Relaxed surfaces of SbCd2Br2 (P21/c)

Miller indices refer to the conventional cell with roughly a = 8.3 Å, b = 10.0 Å, c = 8.6 Å, beta = 117.9°. A slab's termination, or an adsorbate's site, needn't be the most stable one. Unless it was free, the lattice is the bulk crystal's, which may come from another functional.

A (010) slab (16 Br, 16 Cd and 8 Sb atoms), relaxed in r2SCAN+rVV10:
40
Lattice="8.3367 0 0 -4.0306 7.6362 0 0 0 33.3047" pbc="T T F"
Br 2.832 3.834 7.44
Sb -1.572 4.216 7.786
Cd 4.747 5.995 8.216
Cd 0.786 5.158 8.786
Br 2.476 7.288 8.806
Br 1.512 0.859 9.307
Cd 3.45 2.628 9.879
Sb 6.038 3.362 10.386
Cd -0.602 1.332 11.084
Br 1.598 4.119 11.24
Br -0.482 7.619 12.221
Cd -2.262 5.308 12.35
Sb 3.951 6.988 12.981
Cd 1.435 6.24 13.637
Br 4.735 3.031 14.107
Br -0.416 4.509 14.293
Cd 2.893 1.266 14.765
Sb 0.348 0.535 15.395
Cd 6.634 2.287 16.054
Br 0.789 7.588 16.195
Br 2.804 3.77 17.11
Cd 4.619 6.105 17.25
Sb -1.667 4.353 17.91
Cd 0.878 5.084 18.54
Br 1.599 0.691 19.012
Br 2.72 6.849 19.198
Cd 3.45 2.422 19.667
Sb 5.967 3.17 20.324
Cd -0.247 1.49 20.955
Br 1.533 3.801 21.084
Br 3.613 0.301 22.064
Cd -2.618 5.151 22.221
Sb 4.023 7.181 22.919
Cd 1.435 6.446 23.426
Br -0.503 4.677 23.998
Cd 2.801 1.34 24.519
Br 4.491 3.47 24.499
Cd 6.762 2.176 25.088
Sb 0.443 0.398 25.519
Br 4.848 0.016 25.865

A (10-2) slab (24 Br, 24 Cd and 12 Sb atoms), relaxed in r2SCAN+rVV10 with the first 24 atoms held:
60
Lattice="10.0021 0 0 0 14.77 0 0 0 28.0645" pbc="T T F"
Br 8.041 4.613 11.5
Br 6.962 11.998 11.5
Br 1.961 3.519 12.254
Br 3.04 10.904 12.254
Cd 6.865 0.03 12.594
Cd 8.138 7.415 12.594
Cd 9.414 3.635 13.651
Sb 3.768 7.302 13.741
Cd 5.589 11.02 13.651
Sb 1.233 14.687 13.741
Br 5.009 2.252 13.792
Br 9.994 9.637 13.792
Sb 8.769 1.078 14.324
Br 0.008 6.129 14.273
Sb 6.234 8.463 14.324
Br 4.993 13.514 14.273
Cd 4.413 4.745 14.414
Cd 0.588 12.13 14.414
Cd 3.137 0.966 15.471
Cd 1.864 8.351 15.471
Br 6.962 4.862 15.81
Br 8.041 12.247 15.81
Br 3.04 3.768 16.564
Br 1.961 11.153 16.564
Br 7.469 4.815 7.488
Br 7.534 12.2 7.488
Cd 6.684 6.955 9.023
Sb 1.236 7.061 9.03
Cd 8.319 14.34 9.023
Sb 3.765 14.446 9.03
Cd 6.419 3.424 9.444
Cd 8.584 10.809 9.444
Br 0.122 1.947 9.454
Br 4.879 9.332 9.454
Br 4.663 5.453 9.944
Br 0.338 12.838 9.944
Sb 6.125 0.807 10.055
Cd 0.655 4.6 10.126
Sb 8.878 8.192 10.055
Cd 4.346 11.985 10.126
Cd 2.1 0.501 11.115
Cd 2.901 7.886 11.115
Cd 7.902 0.495 16.949
Cd 7.101 7.879 16.949
Cd 5.656 3.78 17.938
Cd 9.347 11.165 17.938
Sb 3.877 0.189 18.009
Sb 1.124 7.574 18.009
Br 9.664 2.928 18.12
Br 5.339 10.313 18.12
Cd 1.418 4.957 18.621
Br 5.123 6.434 18.611
Cd 3.583 12.342 18.621
Br 9.88 13.819 18.611
Sb 6.237 1.319 19.034
Cd 1.683 1.426 19.042
Sb 8.767 8.704 19.034
Cd 3.318 8.811 19.042
Br 2.468 3.566 20.576
Br 2.533 10.951 20.576

A (12-2) slab (32 Br, 32 Cd and 16 Sb atoms), relaxed in r2SCAN+rVV10 with the first 36 atoms held:
80
Lattice="13.2136 0 0 -0.5565 14.7595 0 0 0 26.2264" pbc="T T F"
Cd 12.899 3.128 10.808
Br 9.588 4.23 10.843
Sb 12.068 0.538 10.896
Br -0.194 9.138 11.293
Br 6.426 9.139 11.304
Br 2.53 3.119 11.414
Cd 3.961 7.759 11.353
Cd 5.475 11.598 11.386
Br 10.127 11.641 11.547
Cd 7.182 3.161 11.575
Cd 8.696 7.001 11.608
Br 6.232 5.621 11.658
Br 12.851 5.621 11.668
Br 3.069 10.529 12.119
Sb 0.589 14.222 12.065
Cd -0.242 11.632 12.153
Cd 9.381 14.417 12.439
Sb 7.328 0.608 12.507
Sb 2.786 6.914 13.72
Cd 0.177 7.865 13.788
Cd 9.8 10.65 14.073
Br 6.488 11.753 14.108
Sb 8.969 8.06 14.161
Cd 1.418 0.522 14.618
Br 3.882 1.902 14.569
Br 10.477 1.901 14.558
Cd 2.932 4.361 14.651
Br 12.644 10.641 14.679
Br 7.584 4.404 14.812
Cd 4.083 10.684 14.84
Br 3.132 13.143 14.923
Br 9.751 13.144 14.933
Cd 5.596 14.523 14.873
Sb 11.26 6.985 15.33
Br 0.526 3.292 15.384
Cd 10.428 4.395 15.418
Sb 8.574 6.72 6.955
Sb 1.559 7.842 7.313
Br 9.584 1.72 7.756
Cd 6.093 7.493 7.902
Br 5.368 10.177 7.937
Br 2.752 1.609 7.962
Br 12.217 11.501 7.993
Cd 8.495 4.31 8.236
Cd 2.607 10.191 8.158
Br 8.658 12.663 8.15
Br -0.118 4.161 8.297
Br 2.442 12.742 8.438
Cd 7.599 0.404 8.739
Cd 11.094 13.725 8.737
Sb 3.614 6.646 8.828
Br 6.196 2.98 8.917
Cd 2.689 4.082 8.876
Cd 9.922 10.352 8.882
Cd 12.724 7.05 9.012
Sb 9.96 7.672 9.225
Cd 3.117 0.24 10.239
Sb 5.247 14.14 10.476
Sb 4.311 8.142 15.751
Cd 6.997 7.282 15.987
Sb -0.403 14.61 17.001
Cd 10.603 0.472 17.214
Br 3.918 4.542 17.31
Cd -0.364 11.93 17.344
Sb 6.5 0.877 17.398
Cd 7.425 3.44 17.351
Cd 2.515 7.118 17.487
Cd 11.677 8.557 17.49
Br 7.116 9.54 17.788
Br 10.232 3.362 17.929
Cd 1.619 3.213 17.99
Br 0.899 9.619 18.076
Cd 6.95 12.091 18.068
Br 10.554 10.781 18.234
Cd 4.021 0.029 18.325
Br 7.362 5.913 18.264
Br 4.19 12.105 18.289
Br 0.53 5.802 18.47
Sb 7.998 14.44 18.913
Sb 1.541 0.802 19.271

A (011) slab (16 Br, 16 Cd and 8 Sb atoms), relaxed in r2SCAN+rVV10 with the first 14 atoms held:
40
Lattice="8.3367 0 0 -4.0306 12.5838 0 0 0 26.4395" pbc="T T F"
Br 0.801 11.001 11.343
Br 1.49 4.758 11.407
Sb -3.684 11.937 11.37
Cd 2.883 0.319 11.571
Br 4.696 1.898 12.658
Br 2.68 8.177 12.667
Cd 2.634 12.525 13.18
Cd 5.978 4.693 13.26
Br -0.389 2.736 13.782
Br -2.405 9.041 13.772
Cd 1.423 4.315 14.868
Br -1.214 12.46 15.033
Sb 3.96 5.281 15.069
Br -0.525 6.217 15.096
Br -0.255 10.709 7.349
Br 1.541 4.389 7.699
Cd -2.17 12.31 8.019
Cd 1.48 12.031 8.891
Sb 7.913 0.749 9.019
Br 2.792 7.997 8.969
Br 3.671 1.531 9.07
Cd -0.315 3.617 9.523
Cd 3.337 5.313 9.457
Sb -1.582 7.631 9.511
Sb 5.9 5.13 10.482
Cd 0.746 7.684 10.918
Cd 4.895 9.1 10.944
Cd 3.718 8.118 15.495
Cd -0.471 9.533 15.522
Sb 2.712 12.088 15.957
Cd 4.621 1.017 16.917
Sb 1.857 9.586 16.929
Cd -3.061 11.905 16.983
Br 0.635 3.103 17.369
Sb 4.73 3.885 17.421
Cd -1.205 5.187 17.549
Br -2.516 9.221 17.47
Cd 2.445 4.908 18.421
Br 2.765 0.245 18.74
Br 0.531 6.509 19.09

A (11-1) slab (16 Br, 16 Cd and 8 Sb atoms), relaxed in r2SCAN+rVV10 with the first 18 atoms held:
40
Lattice="8.7666 0 0 -4.0949 12.3602 0 0 0 25.5973" pbc="T T F"
Sb 0.649 0.979 10.611
Cd 3.451 9.319 10.876
Cd 4.88 4.603 11.032
Br -2.338 8.991 11.163
Cd -1.55 11.734 11.723
Br -1.409 4.683 11.936
Br 0.927 10.85 11.926
Br 4.674 2.109 12.13
Cd 7.652 1.937 12.531
Cd 1.115 6.156 13.066
Br 4.092 5.985 13.467
Br 1.409 3.411 13.661
Br 3.745 9.604 13.671
Cd -2.545 8.72 13.874
Br -1.756 11.463 14.434
Cd 3.886 3.491 14.565
Cd 1.221 11.135 14.722
Sb -0.649 7.114 14.987
Br 4.077 1.891 7.59
Br -2.33 7.665 7.571
Br -0.872 3.467 7.92
Cd -2.745 10.258 8.009
Cd 6.464 1.285 8.136
Br -0.169 10.667 8.318
Sb 3.324 5.321 8.886
Sb 3.847 11.491 9.084
Cd 1.634 3.198 9.238
Cd -0.241 8.065 9.156
Sb 1.867 7.081 10.545
Sb 6.899 1.012 15.053
Cd 0.241 0.029 16.441
Cd 7.133 4.896 16.36
Sb 0.825 8.963 16.513
Sb 5.443 2.773 16.712
Br 4.841 9.787 17.279
Cd 2.302 6.809 17.462
Cd -1.35 10.196 17.588
Br 0.872 4.627 17.678
Br 2.33 0.429 18.027
Br 4.69 6.203 18.007

A (021) slab (24 Br, 24 Cd and 12 Sb atoms), relaxed in r2SCAN+rVV10 with the first 20 atoms held:
60
Lattice="8.3367 0 0 0.2754 18.2562 0 0 0 26.1764" pbc="T T F"
Br 1.626 3.331 11.374
Br 2.816 6.975 11.426
Cd 7.189 12.63 12.198
Sb 4.652 11.652 12.329
Cd 1.947 17.316 12.336
Sb 6.668 7.069 12.358
Br 0.801 10.76 12.615
Br 0.665 14.48 12.697
Cd 4.649 8.917 12.813
Cd 3.439 4.528 12.87
Cd 0.868 7.34 13.306
Cd 7.993 2.951 13.363
Br 3.917 15.644 13.479
Br 3.505 1.108 13.562
Sb 7.99 0.216 13.847
Sb 5.975 4.799 13.819
Cd 2.634 12.808 13.841
Cd 5.729 17.494 13.979
Br 1.49 4.893 14.75
Br 2.68 8.537 14.803
Br 5.831 15.3 7.136
Br 6.773 0.685 7.287
Sb 0.178 5.207 7.61
Sb 2.409 0.726 8.205
Br 4.737 7.712 8.329
Cd 0.203 2.583 8.489
Cd 7.656 16.55 8.629
Cd 2.538 5.668 8.87
Cd 5.605 10.125 8.965
Br 8.114 9.263 9.051
Cd 4.159 14.986 9.221
Cd 4.855 1.277 9.267
Br 4.705 4.207 9.479
Br 7.711 13.036 9.485
Sb 3.904 12.16 9.641
Sb 1.926 16.709 9.575
Cd 6.989 6.064 9.733
Cd 1.327 11.271 9.907
Br 5.905 16.516 10.706
Br 6.973 1.683 10.771
Br 5.67 10.185 15.405
Br 7.014 13.608 15.471
Cd 2.979 0.597 16.27
Cd 5.653 5.804 16.443
Sb 0.677 17.964 16.536
Sb 2.655 13.416 16.601
Br 7.938 7.661 16.697
Br 5.207 17.088 16.692
Cd 7.787 10.591 16.91
Cd 0.422 15.138 16.956
Br 4.529 2.605 17.125
Cd 7.038 1.743 17.212
Cd 1.768 6.2 17.306
Cd 5.263 13.575 17.547
Cd 4.103 9.285 17.688
Br 7.906 4.156 17.847
Sb 1.897 11.142 17.972
Sb 4.128 6.661 18.567
Br 5.87 11.183 18.89
Br 7.087 14.824 19.041

A (10-2) slab (40 Br, 40 Cd and 20 Sb atoms), relaxed in r2SCAN+rVV10 with the first 40 atoms held:
100
Lattice="10.0021 0 0 0 14.77 0 0 0 36.6848" pbc="T T F"
Sb 8.769 1.078 14.324
Br 0.008 6.129 14.273
Sb 6.234 8.463 14.324
Br 4.993 13.514 14.273
Cd 4.413 4.745 14.414
Cd 0.588 12.13 14.414
Cd 3.137 0.966 15.471
Cd 1.864 8.351 15.471
Br 6.962 4.862 15.81
Br 8.041 12.247 15.81
Br 3.04 3.768 16.564
Br 1.961 11.153 16.564
Cd 8.138 0.279 16.904
Cd 6.865 7.664 16.904
Cd 5.589 3.884 17.961
Cd 9.414 11.269 17.961
Sb 3.768 0.166 18.051
Br 9.994 2.501 18.102
Sb 1.233 7.551 18.051
Br 5.009 9.886 18.102
Sb 6.234 1.327 18.634
Br 4.993 6.378 18.583
Sb 8.769 8.712 18.634
Br 0.008 13.763 18.583
Cd 0.588 4.994 18.724
Cd 4.413 12.379 18.724
Cd 1.864 1.215 19.781
Cd 3.137 8.6 19.781
Br 8.041 5.111 20.12
Br 6.962 12.496 20.12
Br 1.961 4.017 20.874
Br 3.04 11.402 20.874
Cd 6.865 0.528 21.214
Cd 8.138 7.913 21.214
Cd 9.414 4.133 22.271
Cd 5.589 11.518 22.271
Sb 1.233 0.415 22.361
Br 5.009 2.75 22.412
Sb 3.768 7.8 22.361
Br 9.994 10.135 22.412
Br 7.517 4.746 7.553
Br 7.486 12.131 7.553
Sb 1.18 6.918 9.015
Sb 3.821 14.303 9.015
Cd 6.65 6.853 9.111
Cd 8.353 14.238 9.111
Br 0.136 1.842 9.499
Cd 6.465 3.337 9.489
Br 4.865 9.227 9.499
Cd 8.539 10.722 9.489
Br 4.62 5.322 9.926
Br 0.381 12.707 9.926
Sb 6.138 0.719 10.065
Sb 8.865 8.104 10.065
Cd 0.536 4.508 10.184
Cd 4.465 11.893 10.184
Cd 2.097 0.31 11.059
Cd 2.904 7.695 11.059
Br 7.967 4.527 11.589
Br 7.036 11.912 11.589
Br 1.93 3.514 12.322
Br 3.071 10.899 12.322
Cd 6.762 0.164 12.674
Cd 8.241 7.549 12.674
Cd 9.544 3.601 13.722
Sb 3.759 7.295 13.7
Cd 5.459 10.986 13.722
Sb 1.242 14.68 13.7
Br 4.999 2.25 13.819
Br 0.002 9.635 13.819
Br 10 6.629 22.866
Br 5.003 14.014 22.866
Sb 8.76 1.584 22.985
Cd 4.543 5.278 22.963
Sb 6.243 8.969 22.985
Cd 0.458 12.663 22.963
Cd 3.24 1.329 24.011
Cd 1.761 8.714 24.011
Br 6.931 5.364 24.363
Br 8.072 12.749 24.363
Br 2.966 4.351 25.096
Br 2.035 11.736 25.096
Cd 7.905 1.184 25.626
Cd 7.098 8.569 25.626
Cd 5.537 4.37 26.501
Cd 9.466 11.755 26.501
Sb 3.864 0.775 26.619
Sb 1.137 8.16 26.619
Br 9.621 3.556 26.759
Br 5.382 10.941 26.759
Cd 1.464 5.541 27.196
Br 5.137 7.036 27.186
Cd 3.537 12.926 27.196
Br 9.866 14.421 27.186
Cd 1.649 2.026 27.574
Cd 3.352 9.411 27.574
Sb 6.181 1.96 27.67
Sb 8.822 9.345 27.67
Br 2.516 4.132 29.132
Br 2.485 11.517 29.132

A (12-2) slab (48 Br, 48 Cd and 24 Sb atoms), relaxed in r2SCAN+rVV10 with the first 40 atoms held:
120
Lattice="13.2136 0 0 -0.5565 14.7595 0 0 0 32.7562" pbc="T T F"
Sb 2.786 6.914 13.72
Cd 0.177 7.865 13.788
Cd 9.8 10.65 14.073
Br 6.488 11.753 14.108
Sb 8.969 8.06 14.161
Cd 1.418 0.522 14.618
Br 3.882 1.902 14.569
Br 10.477 1.901 14.558
Cd 2.932 4.361 14.651
Br 12.644 10.641 14.679
Br 7.584 4.404 14.812
Cd 4.083 10.684 14.84
Br 3.132 13.143 14.923
Br 9.751 13.144 14.933
Cd 5.596 14.523 14.873
Sb 11.26 6.985 15.33
Br 0.526 3.292 15.384
Cd 10.428 4.395 15.418
Cd 6.838 7.18 15.704
Sb 4.229 8.131 15.771
Sb -0.314 14.437 16.985
Cd 10.847 0.628 17.052
Cd 7.257 3.413 17.338
Sb 6.426 0.823 17.426
Br 3.945 4.516 17.373
Br 0.783 9.424 17.834
Br 7.378 9.424 17.823
Br 10.101 3.404 17.944
Cd 11.532 8.044 17.883
Cd -0.168 11.884 17.916
Cd 1.54 3.447 18.105
Cd 3.053 7.286 18.138
Br 4.484 11.926 18.077
Br 0.589 5.906 18.187
Br 7.208 5.907 18.198
Br 10.64 10.815 18.648
Sb 8.16 14.507 18.595
Cd 7.329 11.917 18.683
Sb 1.686 0.894 19.036
Cd 3.738 14.702 18.969
Sb 8.632 6.59 6.931
Sb 1.576 8 7.494
Br 9.571 1.635 7.66
Cd 6.155 7.193 7.942
Br 8.789 12.61 7.861
Br 2.71 1.549 8.006
Br 2.694 12.732 8.114
Br -0.155 4.214 8.26
Cd 8.601 4.21 8.287
Br 5.52 10.025 8.355
Br 12.37 11.609 8.578
Cd 7.586 0.347 8.692
Cd 2.543 10.212 8.732
Sb 3.61 6.52 8.752
Br 6.223 2.926 8.888
Cd 2.634 3.987 8.933
Cd 10.926 13.813 8.914
Cd 9.969 10.393 9.049
Cd 12.768 7.094 9.147
Sb 9.989 7.675 9.15
Cd 2.589 14.674 10.092
Sb 5.322 13.97 10.454
Cd 12.828 3.259 10.752
Cd 5.707 11.286 10.822
Br 9.629 3.989 10.869
Sb 12.037 0.636 11.039
Cd 3.989 7.421 11.306
Br 2.315 3.169 11.507
Br 12.531 9.198 11.47
Br 9.433 11.702 11.486
Cd 7.122 3.084 11.587
Br 6.364 5.574 11.609
Cd 8.846 7.047 11.574
Br 12.727 5.723 11.7
Br 2.916 10.528 11.667
Br 6.277 8.963 11.858
Sb 0.627 14.256 12.026
Cd 0.204 11.569 12.165
Sb 7.262 0.538 12.497
Cd 9.333 14.465 12.541
Cd 7.795 8.103 20.215
Sb 10.423 7.27 20.259
Cd 3.712 10.998 20.591
Sb 3.288 8.311 20.73
Br 10.852 13.605 20.898
Br 4.958 2.084 21.056
Br 11.321 2.234 21.147
Br 0.999 12.04 21.089
Cd 8.839 0.761 21.182
Br 2.156 4.639 21.249
Cd 10.563 4.724 21.169
Br 7.696 10.866 21.27
Br 4.598 13.369 21.286
Cd 0.483 0.387 21.45
Sb 5.648 7.172 21.717
Br 8.057 3.819 21.887
Cd 11.422 11.282 21.934
Cd 4.857 4.549 22.004
Sb 11.807 8.598 22.302
Cd 1.326 7.893 22.664
Sb 7.696 0.133 23.606
Cd 4.918 0.714 23.609
Cd 7.159 12.174 23.707
Cd 1.838 3.821 23.823
Cd 6.203 8.754 23.842
Br 11.462 4.882 23.869
Sb 0.862 1.288 24.004
Cd 1.372 12.355 24.024
Cd 10.099 7.461 24.064
Br 4.759 10.958 24.178
Br 11.608 12.542 24.401
Br 4.627 3.594 24.496
Cd 9.084 3.598 24.469
Br 1.221 9.835 24.642
Cd 11.53 0.615 24.814
Br 1.762 6.259 24.751
Br 8.34 9.957 24.896
Br 8.114 6.173 25.096
Sb 2.34 14.567 25.263
Sb 9.053 1.218 25.825

A (011) slab (24 Br, 24 Cd and 12 Sb atoms), relaxed in r2SCAN+rVV10 with the first 26 atoms held:
60
Lattice="8.3367 0 0 -4.0306 12.5838 0 0 0 32.509" pbc="T T F"
Br 4.696 1.898 12.658
Br 2.68 8.177 12.667
Cd 2.634 12.525 13.18
Cd 5.978 4.693 13.26
Br -0.389 2.736 13.782
Br -2.405 9.041 13.772
Cd 1.423 4.315 14.868
Br -1.214 12.46 15.033
Sb 3.96 5.281 15.069
Br -0.525 6.217 15.096
Cd 3.963 8.021 15.522
Cd -0.592 9.673 15.581
Sb 2.637 12.239 15.943
Sb 1.945 9.612 16.566
Cd -3.163 12.179 16.928
Cd 4.649 1.247 16.987
Br 0.801 3.051 17.413
Sb 4.652 3.987 17.44
Br -2.541 9.391 17.476
Cd -1.148 4.953 17.641
Br 2.68 0.227 18.737
Br 0.665 6.532 18.727
Cd 2.634 4.575 19.25
Cd 1.947 9.327 19.329
Br 5.932 1.091 19.842
Br 3.917 7.37 19.851
Br -0.307 10.724 7.421
Br 1.501 4.365 7.75
Cd -2.239 12.297 8.088
Br 2.777 7.925 8.983
Sb 7.831 0.704 9.09
Cd 1.334 12.077 9.063
Br 3.523 1.522 9.208
Cd 3.333 5.22 9.491
Sb -1.566 7.568 9.511
Cd -0.298 3.544 9.599
Sb 5.906 5.075 10.488
Cd 4.809 8.972 10.865
Cd 0.731 7.635 10.962
Br 0.619 10.944 11.436
Sb -3.749 11.803 11.378
Br 1.52 4.707 11.487
Cd 2.714 0.339 11.928
Cd -2.438 8.929 20.581
Br -1.244 4.561 21.023
Sb -0.006 10.049 21.131
Br 3.963 10.908 21.073
Cd -0.456 1.633 21.547
Cd 3.803 0.296 21.644
Sb 2.706 4.193 22.021
Cd 0.573 5.724 22.91
Sb 1.841 1.7 22.998
Cd 5.28 4.048 23.018
Br 5.089 7.746 23.301
Sb 0.781 8.564 23.419
Cd 3.248 9.775 23.446
Br 5.835 1.342 23.526
Cd -1.516 9.554 24.421
Br -1.225 4.903 24.759
Br -3.448 11.128 25.088
